Relaxed structures: Fm-3m LaMg3(100) on Fm-3m SrO(100)

1 cell of LaMg3(100) on 2 of SrO(100), with [01-1] along [001]; the film is strained by −2.5% and −2.5% in the plane and +2.9% along its normal. The learned potential PET-MAD placed the film on the substrate, for up to three pairs of terminations. DFT then relaxed up to 6 Å on each side of the interface, with the rest of the substrate held and the rest of the film rigid, and the same atoms of each slab alone.

The interface (4 La, 12 Mg, 14 O and 14 Sr atoms), relaxed in r2SCAN+rVV10:
44
Lattice="3.6408 3.6408 0 -3.6408 3.6408 0 0 0 44.8" pbc="T T F"
Sr 0 0 6.865
Sr 0 3.641 6.865
O -1.822 5.457 6.935
O 1.819 5.457 6.935
O -0.001 0.001 9.416
Sr -1.82 1.822 9.415
Sr 1.821 1.822 9.415
O -0.001 3.642 9.416
Sr 0 0 11.996
O -1.82 1.82 11.996
O 1.82 1.82 11.996
Sr 0 3.641 11.996
O 0 0 14.571
Sr -1.82 1.82 14.571
Sr 1.82 1.82 14.571
O 0 3.641 14.571
Sr 0 0 17.145
O -1.82 1.82 17.145
O 1.82 1.82 17.145
Sr 0 3.641 17.145
Sr -1.82 1.82 19.711
O -3.64 3.64 19.704
O 0.001 3.64 19.746
Sr -1.82 5.46 19.711
O -1.819 1.819 22.279
Sr -3.64 3.64 22.253
Sr 0.001 3.639 22.294
O -1.819 5.46 22.279
Mg -1.819 1.819 24.398
Mg -1.819 5.459 24.398
Mg 0.003 3.637 26.361
La 0.002 7.278 26.539
Mg -1.817 1.817 28.391
Mg -1.817 5.456 28.391
Mg -3.637 3.636 30.281
La 0.004 3.636 30.281
Mg -1.816 1.816 32.202
Mg -1.816 5.456 32.202
La -3.639 3.64 34.057
Mg 0.005 3.634 34.11
Mg -1.814 5.458 35.993
Mg 1.822 5.457 35.995
Mg -3.638 3.64 37.721
La 0 3.637 37.995

The strained slab of Fm-3m LaMg3(100) alone (4 La and 12 Mg atoms), relaxed in r2SCAN+rVV10:
16
Lattice="3.6408 3.6408 0 -3.6408 3.6408 0 0 0 26.88" pbc="T T F"
Mg -1.818 5.445 6.63
Mg 1.825 5.449 6.63
Mg 0.004 3.626 8.668
La 0.003 7.267 8.714
Mg -1.817 5.446 10.608
Mg 1.823 5.447 10.608
La 0.003 3.626 12.49
Mg 0.003 7.266 12.49
Mg -1.817 5.446 14.411
Mg 1.823 5.446 14.411
Mg 0.003 3.623 16.319
La 0 7.27 16.266
Mg -1.815 5.448 18.202
Mg 1.821 5.446 18.204
Mg 0.002 7.271 19.93
La -0.001 3.627 20.204

The interface (4 La, 12 Mg, 14 O and 14 Sr atoms), relaxed in r2SCAN+rVV10:
44
Lattice="3.6408 3.6408 0 -3.6408 3.6408 0 0 0 44.8" pbc="T T F"
Sr 0 0 6.856
Sr 0 3.641 6.856
O -1.822 5.457 6.927
O 1.819 5.457 6.927
O -0.001 0.001 9.408
Sr -1.82 1.822 9.406
Sr 1.821 1.822 9.406
O -0.001 3.642 9.408
Sr 0 0 11.988
O -1.82 1.82 11.988
O 1.82 1.82 11.988
Sr 0 3.641 11.988
O 0 0 14.562
Sr -1.82 1.82 14.562
Sr 1.82 1.82 14.562
O 0 3.641 14.562
Sr 0 0 17.137
O -1.82 1.82 17.137
O 1.82 1.82 17.137
Sr 0 3.641 17.137
O 0 0 19.717
Sr -1.82 1.82 19.678
Sr 1.821 1.82 19.696
O 0 3.64 19.717
O -1.82 1.82 22.042
Sr 0 0 22.3
Sr 0 3.64 22.301
O -1.82 5.461 22.571
La -1.82 5.46 25.006
Mg -1.82 1.82 25.262
Mg -3.64 3.64 27.014
Mg 0.001 3.64 27.014
La -1.819 1.82 28.98
Mg -1.819 5.46 28.959
Mg -3.64 3.64 30.877
Mg 0.001 3.64 30.877
Mg -1.819 1.819 32.798
La -1.819 5.46 32.798
Mg 0.001 0.002 34.671
Mg 0.01 3.643 34.672
La -1.818 1.827 36.575
Mg -1.818 5.461 36.576
Mg 0.006 0.009 38.611
Mg 0 3.641 38.61

The strained slab of Fm-3m LaMg3(100) alone (4 La and 12 Mg atoms), relaxed in r2SCAN+rVV10:
16
Lattice="3.6408 3.6408 0 -3.6408 3.6408 0 0 0 26.88" pbc="T T F"
La 1.817 1.817 6.646
Mg 1.817 5.458 6.901
Mg -0.004 3.638 8.65
Mg 3.637 3.637 8.65
Mg 1.817 1.817 10.573
La 1.817 5.457 10.575
Mg -0.003 3.635 12.464
Mg -0.003 7.276 12.464
La -1.823 5.456 14.385
Mg 1.817 5.456 14.385
Mg 0.006 3.639 16.259
Mg 3.638 3.638 16.258
La -1.822 1.823 18.162
Mg -1.822 5.457 18.163
Mg 0.002 0.005 20.198
Mg -0.004 3.637 20.197
